Relaxed structures from a DFT study of these cases:
- (cyclopentadienyl)tris(dimethylamido)hafnium adsorbed on a full inhibitor layer of trichloro(propyl)silane (bound by Si(nPr)Cl3 + H* → SiC3H7Cl2* + HCl; 2.5 per nm²) on amorphous HfO2 with 6.7 OH per nm²
- the reaction O-H* + HfCp(NMe2)3 → O-Hf(C5H5)(NMe2)2* + HNMe2 (HfCp(NMe2)3 = (cyclopentadienyl)tris(dimethylamido)hafnium) at a full inhibitor layer of trichloro(propyl)silane (bound by Si(nPr)Cl3 + H* → SiC3H7Cl2* + HCl; 2.5 per nm²) on amorphous HfO2 with 6.7 OH per nm²
- the reaction O-[C3H7Cl2Si]* + HfCp(NMe2)3 → O-Hf(C5H5)(NMe2)2* + [C3H7Cl2Si]NMe2 (HfCp(NMe2)3 = (cyclopentadienyl)tris(dimethylamido)hafnium) at a full inhibitor layer of trichloro(propyl)silane (bound by Si(nPr)Cl3 + H* → SiC3H7Cl2* + HCl; 2.5 per nm²) on amorphous HfO2 with 6.7 OH per nm²
- (cyclopentadienyl)tris(dimethylamido)hafnium adsorbed on a full inhibitor layer of trichloro(propyl)silane (bound by Si(nPr)Cl3 + H* → SiC3H7Cl2* + HCl; 2.5 per nm²), less one molecule per cell, on amorphous HfO2 with 6.7 OH per nm²
- the reaction O-H* + HfCp(NMe2)3 → O-Hf(C5H5)(NMe2)2* + HNMe2 (HfCp(NMe2)3 = (cyclopentadienyl)tris(dimethylamido)hafnium) at a full inhibitor layer of trichloro(propyl)silane (bound by Si(nPr)Cl3 + H* → SiC3H7Cl2* + HCl; 2.5 per nm²), less one molecule per cell, on amorphous HfO2 with 6.7 OH per nm²
- the reaction O-[C3H7Cl2Si]* + HfCp(NMe2)3 → O-Hf(C5H5)(NMe2)2* + [C3H7Cl2Si]NMe2* (HfCp(NMe2)3 = (cyclopentadienyl)tris(dimethylamido)hafnium) at a full inhibitor layer of trichloro(propyl)silane (bound by Si(nPr)Cl3 + H* → SiC3H7Cl2* + HCl; 2.5 per nm²), less one molecule per cell, on amorphous HfO2 with 6.7 OH per nm²

They can include metastable forms and reference structures, such as a clean host or a free molecule. Learned potentials proposed many of the starting structures, and made any amorphous part.

A slab (C20Cl6H55Hf29N3O63Si3), relaxed in r2SCAN+rVV10 with the first 49 atoms held:
179
Lattice="11.0452 0 0 -0.3012 10.8186 0 0 0 35" pbc="T T F"
H 3.936 6.808 6
O 4.147 7.473 6.655
H 0.503 1.544 7.021
H 2.618 3.776 7.005
O 1.034 0.885 7.479
O 1.971 3.436 7.627
H 6.892 8.544 7.691
O 1.544 9.102 7.87
O 9.528 8.735 8.066
Hf 3.057 7.979 8.209
H 4.377 10.627 8.22
O 2.018 6.307 8.3
O 4.565 9.685 8.311
O 6.901 8.257 8.61
Hf -0.088 9.996 8.559
O 10.165 4.413 8.75
Hf 2.333 1.742 8.914
O 4.261 1.958 8.916
Hf 1.026 4.792 8.981
H 6.879 6.044 8.958
O 9.872 0.572 9.287
O 6.962 5.309 9.578
O 7.571 2.533 9.751
Hf 8.725 8.243 9.782
O 1.72 0.124 9.932
Hf 5.617 9.168 10.042
O 1.548 3.061 10.13
Hf 8.717 4.309 10.109
O 3.958 7.954 10.117
Hf 5.618 2.347 10.356
O 9.403 6.454 10.389
O 10.53 9.066 10.431
O 5.564 0.263 10.567
Hf 8.797 1.012 10.78
O 7.66 9.826 10.836
O 0.983 5.385 10.872
O 5.046 4.194 10.951
O 6.887 7.56 10.973
O 9.74 2.813 11.216
Hf 6.206 5.764 11.69
O 1.466 8.172 11.661
Hf 0.733 10.249 11.7
Hf -0.152 6.857 11.828
Hf 0.517 3.438 11.92
O 7.726 4.499 11.956
O 4.279 2.079 12.061
O 6.846 1.814 12.203
Hf 3.387 7.977 12.179
O 5.192 9.052 12.168
O 9.949 0.161 12.27
O 0.98 1.466 12.33
O 4.173 6.112 12.331
Hf 5.151 0.302 12.646
O 10.292 5.042 12.587
O 2.799 10.176 12.563
Hf 4.019 4.01 12.749
Hf 7.383 8.698 12.747
O 9.406 8.097 12.772
O 2.097 3.822 13.175
O 6.758 6.875 13.477
O 6.674 10.453 13.507
Hf 7.475 3.126 13.62
O 5.75 4.225 13.619
O 0.459 9.901 13.723
O 0.386 6.886 13.901
Hf 10.788 1.065 13.987
O -0.068 3.15 14.175
O 3.038 8.106 14.231
O 8.856 1.725 14.266
O 4.394 0.2 14.553
Hf 10.206 5.148 14.567
Hf 10.156 8.586 14.728
O 8.264 4.696 14.78
O 7.972 8.771 14.819
Hf 2.242 10.089 14.752
H 5.743 4.918 14.888
O 3.204 5.143 15.009
Hf 7.926 0.124 15.148
O 1.588 1.203 15.075
O 6.554 1.863 15.095
Hf 1.843 3.326 15.172
O 3.857 2.841 15.422
Hf 7.404 6.707 15.403
Hf 1.952 6.793 15.351
O 9.645 10.518 15.384
O 9.456 6.841 15.598
O 0.78 5.069 15.73
O 5.819 5.366 15.81
O 1.021 8.608 15.844
Hf 4.971 1.315 16.13
O 6.252 10.674 16.701
Hf 4.194 4.648 16.793
O 6.439 7.863 16.752
O 3.141 10.617 16.846
H 6.169 9.712 16.914
O 3.094 6.503 17.086
Cl 10.504 2.836 17.342
H 5.734 7.455 17.266
O 2.285 3.701 17.389
H 0.039 10.681 17.437
O 5.128 2.85 17.574
H 3.231 6.995 17.904
H 9.765 8.599 17.917
Cl 8.056 5.266 18.012
H 1.167 8.524 18.241
Si 0.995 3.856 18.356
H 8.849 10.049 18.365
Si 2.857 10.181 18.372
H 5.523 2.843 18.454
O 5.065 5.449 18.506
C -0.032 10.294 18.457
C 9.743 9.462 18.591
Cl 0.392 5.805 18.664
C 1.211 9.468 18.796
Cl 4.247 8.75 18.992
H 0.208 0.346 19.117
Si 6.431 5.41 19.312
Cl 3.667 0.956 19.583
H 9.637 9.069 19.607
H 1.307 2.024 19.876
H 6.758 7.726 19.88
H 1.231 9.204 19.861
C 1.054 3.076 20.024
H 9.94 2.898 20.171
Cl 6.545 3.621 20.401
H 8.945 6.692 20.464
C 6.788 6.803 20.472
H 1.877 3.514 20.599
H 2.83 6.931 20.575
C 10.784 3.185 20.808
H 10.615 4.227 21.093
C 8.134 6.697 21.199
H 5.967 6.874 21.199
C 2.581 6.295 21.411
H 4.354 4.962 21.562
H 8.196 5.739 21.726
H 8.286 8.806 21.69
H 4.878 9.94 21.735
H 2.375 10.021 21.65
H 10.921 1.248 21.773
C 3.392 5.27 21.942
C 10.801 2.3 22.048
H 0.58 7.046 22.036
C 1.404 6.364 22.19
C 8.332 7.836 22.191
H 9.873 2.393 22.617
H 0.587 2.568 22.704
H 9.295 7.762 22.702
C 2.386 9.771 22.72
C 4.777 9.709 22.805
C 2.706 4.686 23.04
H 7.548 7.821 22.951
H 1.461 9.232 22.954
N 3.552 8.993 23.087
H 5.642 9.116 23.105
C 1.478 5.363 23.192
H 5.622 4.696 23.302
H 2.348 10.723 23.271
H 4.813 10.666 23.348
H 3.074 3.88 23.659
Hf 3.264 7.088 23.729
H 0.73 5.17 23.946
H 7.014 5.635 23.854
C 5.986 5.334 24.105
N 5.132 6.483 24.297
H 6.052 4.725 25.02
H 6.666 7.677 25.143
C 5.652 7.317 25.374
N 2.308 7.412 25.514
H 5.022 8.196 25.535
H 2.261 9.508 25.451
H 2.26 5.362 25.994
C 1.953 8.686 26.097
H 5.705 6.767 26.325
H 0.868 8.773 26.267
C 1.935 6.326 26.394
H 0.845 6.273 26.551
H 2.439 8.828 27.076
H 2.397 6.437 27.386

A slab (C20Cl6H55Hf29N3O63Si3), relaxed in r2SCAN+rVV10 with the first 49 atoms held:
179
Lattice="11.0452 0 0 -0.3012 10.8186 0 0 0 35" pbc="T T F"
H 3.936 6.808 6
O 4.147 7.473 6.655
H 0.503 1.544 7.021
H 2.618 3.776 7.005
O 1.034 0.885 7.479
O 1.971 3.436 7.627
H 6.892 8.544 7.691
O 1.544 9.102 7.87
O 9.528 8.735 8.066
Hf 3.057 7.979 8.209
H 4.377 10.627 8.22
O 2.018 6.307 8.3
O 4.565 9.685 8.311
O 6.901 8.257 8.61
Hf -0.088 9.996 8.559
O 10.165 4.413 8.75
Hf 2.333 1.742 8.914
O 4.261 1.958 8.916
Hf 1.026 4.792 8.981
H 6.879 6.044 8.958
O 9.872 0.572 9.287
O 6.962 5.309 9.578
O 7.571 2.533 9.751
Hf 8.725 8.243 9.782
O 1.72 0.124 9.932
Hf 5.617 9.168 10.042
O 1.548 3.061 10.13
Hf 8.717 4.309 10.109
O 3.958 7.954 10.117
Hf 5.618 2.347 10.356
O 9.403 6.454 10.389
O 10.53 9.066 10.431
O 5.564 0.263 10.567
Hf 8.797 1.012 10.78
O 7.66 9.826 10.836
O 0.983 5.385 10.872
O 5.046 4.194 10.951
O 6.887 7.56 10.973
O 9.74 2.813 11.216
Hf 6.206 5.764 11.69
O 1.466 8.172 11.661
Hf 0.733 10.249 11.7
Hf -0.152 6.857 11.828
Hf 0.517 3.438 11.92
O 7.726 4.499 11.956
O 4.279 2.079 12.061
O 6.846 1.814 12.203
Hf 3.387 7.977 12.179
O 5.192 9.052 12.168
O 9.947 0.16 12.272
O 0.977 1.467 12.333
O 4.173 6.112 12.331
Hf 5.151 0.303 12.645
O 10.295 5.039 12.591
O 2.797 10.176 12.561
Hf 7.386 8.701 12.744
Hf 4.02 4.01 12.756
O 9.41 8.097 12.771
O 2.093 3.82 13.171
O 6.763 6.876 13.475
O 6.674 10.453 13.505
Hf 7.479 3.126 13.618
O 5.757 4.233 13.617
O 0.46 9.903 13.725
O 0.387 6.885 13.902
Hf 10.788 1.064 13.99
O -0.07 3.149 14.196
O 3.039 8.109 14.231
O 8.859 1.725 14.264
O 4.395 0.189 14.55
Hf 10.21 5.15 14.572
Hf 10.159 8.588 14.729
O 8.27 4.694 14.786
O 7.98 8.775 14.813
Hf 2.242 10.088 14.755
H 5.762 4.915 14.882
O 3.206 5.145 14.987
Hf 7.927 0.125 15.145
O 1.586 1.207 15.08
O 6.557 1.864 15.089
Hf 1.845 3.324 15.168
Hf 1.953 6.792 15.348
O 3.868 2.844 15.391
Hf 7.409 6.71 15.396
O 9.647 10.52 15.387
O 9.46 6.844 15.602
O 0.778 5.066 15.743
O 5.836 5.361 15.808
O 1.027 8.608 15.846
Hf 4.97 1.313 16.123
O 6.433 7.874 16.724
O 6.251 10.676 16.694
Hf 4.202 4.641 16.768
H 6.167 9.712 16.901
O 3.138 10.651 16.852
O 3.093 6.482 17.074
H 5.722 7.472 17.235
O 2.299 3.694 17.363
H 0.065 10.697 17.425
Cl 10.522 2.85 17.515
O 5.109 2.836 17.568
H 3.23 6.978 17.89
H 9.756 8.662 17.973
Cl 8.055 5.353 18.078
H 1.162 8.541 18.306
Si 1.07 3.871 18.401
H 8.873 10.137 18.406
Si 2.879 10.173 18.373
H 5.491 2.829 18.454
O 5.04 5.416 18.501
C -0.002 10.344 18.457
C 9.76 9.539 18.631
Cl 0.469 5.822 18.723
C 1.225 9.507 18.82
Cl 4.268 8.702 18.882
H 0.259 0.417 19.09
Si 6.387 5.392 19.335
Cl 3.772 0.872 19.646
H 9.669 9.169 19.657
H 6.644 7.701 19.909
H 1.248 9.288 19.893
H 1.393 2.09 19.996
C 1.407 3.18 20.084
H 9.639 3.81 20.216
H 2.453 3.438 20.298
Cl 6.533 3.586 20.377
C 6.634 6.788 20.518
H 8.778 6.669 20.719
H 9.95 2.2 20.859
H 2.575 6.728 20.858
C 10.081 3.268 21.054
C 0.504 3.621 21.241
H 5.742 6.854 21.156
H 0.602 4.7 21.392
C 7.901 6.73 21.373
C 2.201 7.491 21.525
H 8.059 8.869 21.698
H 0.059 6.932 21.776
H 9.503 3.518 21.946
H 4.426 4.855 21.868
H 3.993 8.772 21.863
H 7.903 5.815 21.974
C 0.874 7.604 22.002
C 2.948 8.576 22.051
H 0.878 3.152 22.157
H 2.718 4.715 22.323
C 8.018 7.946 22.283
C 3.738 4.719 22.716
C 0.803 8.754 22.825
H 8.917 7.896 22.899
C 2.084 9.353 22.851
H 7.156 8.014 22.953
H 3.929 3.713 23.123
H -0.073 9.12 23.338
H 2.354 10.244 23.399
H 6.008 5.826 23.586
N 3.896 5.739 23.731
Hf 2.376 7.063 24.003
H 9.91 5.605 24.117
C 5.209 5.691 24.333
H 0.486 3.788 24.501
H 4.462 9.198 24.547
H 10.359 7.252 24.6
N 0.885 5.857 24.716
H 5.391 4.719 24.817
C 10.527 6.197 24.814
H 2.138 4.195 25.014
C 1.09 4.476 25.114
H 5.31 6.47 25.089
N 3.043 8.082 25.634
C 4.058 9.111 25.559
H 10.142 6.003 25.826
H 3.668 10.1 25.851
H 0.791 4.316 26.16
H 4.902 8.888 26.228
H 1.785 7.166 27.038
C 2.541 7.949 26.987
H 2.091 8.887 27.346
H 3.349 7.693 27.687

A slab (C20Cl6H55Hf29N3O63Si3), relaxed in r2SCAN+rVV10 with the first 49 atoms held:
179
Lattice="11.0452 0 0 -0.3012 10.8186 0 0 0 35" pbc="T T F"
H 3.936 6.808 6
O 4.147 7.473 6.655
H 0.503 1.544 7.021
H 2.618 3.776 7.005
O 1.034 0.885 7.479
O 1.971 3.436 7.627
H 6.892 8.544 7.691
O 1.544 9.102 7.87
O 9.528 8.735 8.066
Hf 3.057 7.979 8.209
H 4.377 10.627 8.22
O 2.018 6.307 8.3
O 4.565 9.685 8.311
O 6.901 8.257 8.61
Hf -0.088 9.996 8.559
O 10.165 4.413 8.75
Hf 2.333 1.742 8.914
O 4.261 1.958 8.916
Hf 1.026 4.792 8.981
H 6.879 6.044 8.958
O 9.872 0.572 9.287
O 6.962 5.309 9.578
O 7.571 2.533 9.751
Hf 8.725 8.243 9.782
O 1.72 0.124 9.932
Hf 5.617 9.168 10.042
O 1.548 3.061 10.13
Hf 8.717 4.309 10.109
O 3.958 7.954 10.117
Hf 5.618 2.347 10.356
O 9.403 6.454 10.389
O 10.53 9.066 10.431
O 5.564 0.263 10.567
Hf 8.797 1.012 10.78
O 7.66 9.826 10.836
O 0.983 5.385 10.872
O 5.046 4.194 10.951
O 6.887 7.56 10.973
O 9.74 2.813 11.216
Hf 6.206 5.764 11.69
O 1.466 8.172 11.661
Hf 0.733 10.249 11.7
Hf -0.152 6.857 11.828
Hf 0.517 3.438 11.92
O 7.726 4.499 11.956
O 4.279 2.079 12.061
O 6.846 1.814 12.203
Hf 3.387 7.977 12.179
O 5.192 9.052 12.168
O 9.95 0.16 12.271
O 0.978 1.466 12.334
O 4.175 6.111 12.326
Hf 5.159 0.306 12.646
O 10.293 5.039 12.592
O 2.799 10.176 12.563
Hf 7.383 8.697 12.747
Hf 4.02 4.012 12.753
O 9.404 8.099 12.772
O 2.097 3.811 13.164
O 6.762 6.872 13.481
O 6.681 10.453 13.505
Hf 7.48 3.125 13.623
O 5.755 4.22 13.623
O 0.461 9.899 13.724
O 0.379 6.885 13.899
Hf 10.792 1.061 13.995
O -0.066 3.148 14.188
O 3.046 8.106 14.224
O 8.863 1.724 14.268
O 4.401 0.202 14.547
Hf 10.203 5.148 14.574
Hf 10.157 8.583 14.727
Hf 2.253 10.087 14.742
O 8.263 4.696 14.788
O 7.972 8.771 14.824
H 5.763 4.909 14.887
O 3.211 5.126 14.976
O 1.588 1.201 15.082
O 6.561 1.857 15.093
Hf 7.93 0.125 15.15
Hf 1.849 3.324 15.163
Hf 1.958 6.787 15.336
O 3.859 2.826 15.425
Hf 7.391 6.723 15.412
O 9.65 10.512 15.397
O 9.45 6.844 15.603
O 0.784 5.067 15.733
O 5.831 5.361 15.81
O 1.032 8.597 15.839
Hf 4.983 1.303 16.139
O 6.341 7.899 16.698
O 6.252 10.658 16.692
Hf 4.201 4.636 16.772
O 3.162 10.61 16.829
H 6.156 9.685 16.869
O 3.108 6.487 17.04
H 5.628 7.477 17.191
Cl 10.437 2.932 17.43
O 2.28 3.682 17.376
O 5.165 2.861 17.554
H 0.437 9.622 17.73
H 3.129 6.968 17.877
H 0.728 0.51 18.091
Cl 8.039 5.505 18.137
Si 2.612 10.365 18.326
H 5.572 2.878 18.429
Si 1.018 3.877 18.368
O 5.02 5.445 18.49
C 0.779 10.358 18.465
Cl 0.512 5.851 18.716
H 9.282 9.467 19.115
Cl 3.399 8.641 19.201
Si 6.34 5.493 19.364
H 9.698 0.348 19.584
Cl 3.766 0.981 19.551
C 0.195 10.049 19.841
C 9.719 10.154 19.847
H 1.191 2.002 19.868
C 1.126 3.081 20.031
H 6.449 7.824 19.967
H 0.5 9.041 20.138
H 10.045 3.196 20.438
Cl 6.531 3.694 20.415
H 2.073 3.369 20.5
C 6.487 6.896 20.553
H 0.619 10.724 20.594
H 8.625 7.042 20.817
H 9.303 9.907 20.826
C -0.056 3.399 20.955
H -0.065 4.468 21.184
H 3.834 5.278 21.227
H 5.577 6.891 21.167
C 7.74 6.875 21.44
H 0.37 7.089 21.438
H 2.141 5.705 21.482
H 4.495 10.078 21.766
H 7.866 5.882 21.885
H 10.977 1.521 22.044
C 3.042 5.36 21.989
H 7.521 8.917 22.145
C -0.004 2.593 22.249
H 2.742 0.537 22.322
H 2.86 4.335 22.358
C 0.252 7.331 22.485
H 0.087 9.548 22.466
C 7.682 7.914 22.551
H 4.866 8.62 22.694
H 0.933 2.77 22.784
C 4.451 9.626 22.767
H 10.214 2.857 22.912
H 5.452 5.628 22.995
C 0.096 8.627 23.026
N 3.422 6.245 23.069
H 8.607 7.925 23.128
H 6.858 7.702 23.236
C 2.818 0.085 23.324
N 3.09 9.577 23.276
H 5.106 10.217 23.427
H 0.339 5.334 23.474
C 0.227 6.405 23.557
C 4.622 5.728 23.711
H 1.821 0.071 23.767
H 3.439 0.762 23.931
Hf 2.336 7.79 23.898
H 4.451 4.723 24.131
C -0.023 8.508 24.428
H 4.946 6.385 24.52
C 0.058 7.132 24.758
H -0.141 9.321 25.13
H 0.007 6.716 25.753
N 3.095 7.773 25.787
H 3.843 9.722 25.894
H 2.484 5.772 26.024
C 3.707 8.849 26.533
C 2.919 6.593 26.606
H 4.693 8.553 26.925
H 3.882 6.233 27.002
H 3.096 9.148 27.4
H 2.261 6.779 27.47

A slab (C9Cl6H32Hf28O63Si3), relaxed in r2SCAN+rVV10 with the first 49 atoms held:
141
Lattice="11.0452 0 0 -0.3012 10.8186 0 0 0 30" pbc="T T F"
H 3.936 6.808 6
O 4.147 7.473 6.655
H 0.503 1.544 7.021
H 2.618 3.776 7.005
O 1.034 0.885 7.479
O 1.971 3.436 7.627
H 6.892 8.544 7.691
O 1.544 9.102 7.87
O 9.528 8.735 8.066
Hf 3.057 7.979 8.209
H 4.377 10.627 8.22
O 2.018 6.307 8.3
O 4.565 9.685 8.312
O 6.901 8.257 8.61
Hf -0.088 9.996 8.559
O 10.165 4.413 8.75
Hf 2.333 1.742 8.914
O 4.261 1.958 8.916
Hf 1.026 4.792 8.981
H 6.879 6.044 8.958
O 9.872 0.572 9.287
O 6.962 5.309 9.578
O 7.571 2.533 9.751
Hf 8.725 8.243 9.782
O 1.72 0.124 9.932
Hf 5.617 9.168 10.042
O 1.548 3.061 10.13
Hf 8.717 4.309 10.109
O 3.958 7.954 10.117
Hf 5.618 2.347 10.356
O 9.403 6.454 10.389
O 10.53 9.066 10.431
O 5.564 0.263 10.567
Hf 8.797 1.012 10.78
O 7.66 9.826 10.836
O 0.983 5.385 10.872
O 5.046 4.194 10.951
O 6.887 7.56 10.973
O 9.74 2.813 11.216
Hf 6.206 5.764 11.69
O 1.466 8.172 11.661
Hf 0.733 10.249 11.7
Hf -0.152 6.857 11.828
Hf 0.517 3.438 11.92
O 7.726 4.499 11.956
O 4.279 2.079 12.061
O 6.846 1.814 12.203
Hf 3.387 7.977 12.179
O 5.192 9.052 12.168
O 9.952 0.161 12.269
O 0.98 1.467 12.331
O 4.173 6.113 12.332
Hf 5.151 0.303 12.646
O 10.294 5.041 12.59
O 2.799 10.176 12.563
Hf 7.384 8.698 12.746
Hf 4.018 4.01 12.75
O 9.407 8.098 12.771
O 2.095 3.82 13.171
O 6.761 6.874 13.476
O 6.674 10.453 13.504
Hf 7.478 3.126 13.619
O 5.753 4.226 13.615
O 0.462 9.902 13.724
O 0.387 6.886 13.901
Hf 10.79 1.065 13.989
O -0.067 3.15 14.188
O 3.043 8.107 14.232
O 8.858 1.724 14.262
O 4.394 0.195 14.555
Hf 10.208 5.149 14.57
Hf 10.157 8.587 14.726
O 8.268 4.695 14.78
O 7.975 8.774 14.817
Hf 2.242 10.088 14.754
H 5.753 4.913 14.877
O 3.206 5.139 14.995
Hf 7.925 0.123 15.145
O 1.588 1.204 15.08
O 6.557 1.862 15.095
Hf 1.848 3.328 15.171
Hf 1.956 6.793 15.347
O 3.863 2.839 15.416
Hf 7.401 6.711 15.402
O 9.646 10.519 15.381
O 9.456 6.844 15.596
O 0.781 5.07 15.738
O 5.829 5.359 15.801
O 1.025 8.608 15.843
Hf 4.973 1.31 16.133
O 6.393 7.879 16.711
O 6.249 10.666 16.693
Hf 4.204 4.644 16.781
H 6.159 9.698 16.887
O 3.144 10.628 16.861
O 3.105 6.499 17.071
H 5.681 7.473 17.218
Cl 10.497 2.882 17.43
O 2.295 3.703 17.381
H 0.053 10.736 17.425
O 5.122 2.841 17.579
H 3.221 6.981 17.898
H 9.751 8.67 17.858
Cl 8.064 5.329 18.014
H 1.135 8.553 18.254
H 8.841 10.12 18.321
Si 1.03 3.885 18.373
Si 2.851 10.179 18.384
C -0.038 10.342 18.441
H 5.519 2.844 18.458
O 5.067 5.446 18.486
C 9.727 9.522 18.548
Cl 0.471 5.847 18.698
C 1.189 9.502 18.798
Cl 4.204 8.712 18.994
H 0.199 0.391 19.105
Si 6.424 5.44 19.307
Cl 3.683 0.919 19.631
H 9.606 9.11 19.554
H 6.763 7.762 19.79
H 1.364 2.081 19.938
H 1.199 9.25 19.865
C 1.153 3.146 20.06
H 10.061 2.982 20.356
Cl 6.553 3.674 20.412
C 6.744 6.871 20.429
H 2.029 3.57 20.566
H 8.891 6.69 20.555
C 10.937 3.331 20.913
H 10.77 4.395 21.1
H 5.88 6.987 21.093
C 8.041 6.788 21.239
H 8.25 8.927 21.536
H 8.037 5.882 21.854
H 0.119 1.508 22.065
C 8.234 8.01 22.13
C -0.015 2.579 22.234
H 9.17 7.953 22.688
H 10.126 2.714 22.83
H 0.835 2.928 22.825
H 7.417 8.101 22.85

A slab (C20Cl6H55Hf29N3O63Si3), relaxed in r2SCAN+rVV10 with the first 49 atoms held:
179
Lattice="11.0452 0 0 -0.3012 10.8186 0 0 0 35" pbc="T T F"
H 3.936 6.808 6
O 4.147 7.473 6.655
H 0.503 1.544 7.021
H 2.618 3.776 7.005
O 1.034 0.885 7.479
O 1.971 3.436 7.627
H 6.892 8.544 7.691
O 1.544 9.102 7.869
O 9.528 8.735 8.066
Hf 3.057 7.979 8.209
H 4.377 10.627 8.22
O 2.018 6.307 8.3
O 4.565 9.685 8.311
O 6.901 8.257 8.61
Hf -0.088 9.996 8.559
O 10.165 4.413 8.75
Hf 2.333 1.742 8.914
O 4.261 1.958 8.916
Hf 1.026 4.792 8.981
H 6.879 6.044 8.958
O 9.872 0.572 9.287
O 6.962 5.309 9.578
O 7.571 2.533 9.751
Hf 8.725 8.243 9.782
O 1.72 0.124 9.932
Hf 5.617 9.168 10.042
O 1.548 3.061 10.13
Hf 8.717 4.309 10.109
O 3.958 7.954 10.117
Hf 5.618 2.347 10.356
O 9.403 6.454 10.389
O 10.53 9.066 10.431
O 5.564 0.263 10.567
Hf 8.797 1.012 10.78
O 7.66 9.826 10.836
O 0.983 5.385 10.872
O 5.046 4.194 10.951
O 6.887 7.56 10.973
O 9.74 2.813 11.216
Hf 6.206 5.764 11.69
O 1.466 8.172 11.661
Hf 0.733 10.249 11.7
Hf -0.152 6.857 11.828
Hf 0.517 3.438 11.92
O 7.726 4.499 11.956
O 4.279 2.079 12.061
O 6.846 1.814 12.203
Hf 3.387 7.977 12.179
O 5.192 9.052 12.168
O 9.959 0.194 12.268
O 0.991 1.479 12.345
O 4.169 6.107 12.337
Hf 5.191 0.314 12.609
O 10.285 5.023 12.578
O 2.804 10.15 12.552
Hf 3.996 4.019 12.697
O 9.386 8.112 12.741
Hf 7.359 8.66 12.778
O 2.113 3.811 13.252
O 6.743 6.832 13.487
O 6.652 10.452 13.525
Hf 7.42 3.131 13.667
O 5.647 4.121 13.699
O 0.435 9.915 13.709
O 0.402 6.865 13.864
Hf 10.797 1.098 14.011
O -0.046 3.153 14.246
O 3.022 8.076 14.221
O 8.824 1.731 14.277
O 4.313 0.34 14.478
Hf 10.159 5.124 14.558
Hf 10.125 8.582 14.694
Hf 2.214 10.034 14.68
O 8.222 4.648 14.8
O 7.945 8.779 14.837
O 1.62 1.216 15.12
Hf 7.912 0.114 15.163
O 6.518 1.848 15.204
H 5.618 4.783 15.153
O 3.178 5.067 15.222
Hf 1.883 3.395 15.315
Hf 1.92 6.767 15.36
O 9.41 6.84 15.427
O 9.631 10.53 15.361
Hf 7.329 6.694 15.515
O 0.719 5.105 15.76
O 0.958 8.576 15.805
O 5.776 5.232 16.03
Hf 4.909 1.151 16.103
O 3.916 2.844 16.096
O 6.048 7.997 16.447
O 3.154 10.19 16.619
H 6.047 9.532 16.696
O 6.179 10.559 16.677
Hf 4.144 4.781 17.212
O 2.906 6.58 17.213
H 5.577 7.539 17.164
H -0.109 10.702 17.276
Cl 10.265 3.051 17.374
O 2.09 3.849 17.539
H 9.766 8.491 17.476
H 7.78 1.378 17.937
Cl 8.106 6.189 17.851
H 3.178 7.206 17.893
H 8.676 9.811 17.927
H 7.085 3.024 18.077
Si 2.631 10.111 18.132
C 9.603 9.297 18.196
H 0.965 8.445 18.293
C -0.248 10.234 18.253
Si 0.785 3.916 18.47
O 5.108 6.221 18.45
Cl 3.24 1.271 18.646
C 7.441 2.154 18.627
C 1.006 9.467 18.686
H 5.597 1.35 18.925
O 4.694 3.674 18.901
H 10.905 0.229 18.96
Cl 0.255 5.835 18.991
H 8.29 2.449 19.237
H 9.445 8.795 19.151
Cl 4.04 9.079 19.243
H 6.885 10.483 19.299
N 6.39 1.605 19.511
H 6.957 8.358 19.489
H 0.803 1.877 19.691
H 3.055 5.243 19.809
Si 5.916 6.22 19.807
H 1.059 9.373 19.778
C 0.819 2.919 20.026
C 6.899 0.354 20.096
H 9.778 3.353 20.44
Cl 7.353 4.716 20.36
C 6.757 7.783 20.398
H 1.787 3.052 20.521
H 3.082 6.855 20.543
H 8.809 7.156 20.553
H 7.767 0.574 20.712
C 3.301 5.797 20.709
H 5.836 10.708 20.715
Hf 5.22 3.266 20.773
C 10.7 3.153 20.996
H 6.038 8.362 20.987
H 8.823 9.638 20.986
H 4.097 0.642 21.145
N 4.727 5.588 21.065
C 8.056 7.615 21.2
H 2.379 0.911 21.44
H 10.177 1.08 21.35
H 2.663 5.437 21.516
H 10.884 4.063 21.575
H 7.734 2.366 21.747
C 3.389 1.156 21.803
N 3.627 2.59 21.839
C 8.584 8.923 21.775
C 10.479 1.962 21.924
H 7.91 6.911 22.024
C 6.891 2.424 22.423
C 4.954 6.238 22.379
H 4.539 7.251 22.369
H 9.495 8.754 22.354
H 7.853 9.393 22.438
H 0.349 1.696 22.457
H 6.015 6.301 22.602
H 9.706 2.161 22.668
H 1.799 3.195 22.726
H 6.397 0.277 22.83
H 3.521 0.725 22.803
C 2.879 3.19 22.922
H 7.01 4.564 23.043
C 6.328 1.315 23.122
H 3.192 4.217 23.099
C 6.569 3.591 23.186
H 4.478 5.672 23.178
H 3.049 2.641 23.856
C 5.67 1.791 24.253
C 5.81 3.191 24.291
H 5.108 1.192 24.957
H 5.401 3.847 25.048
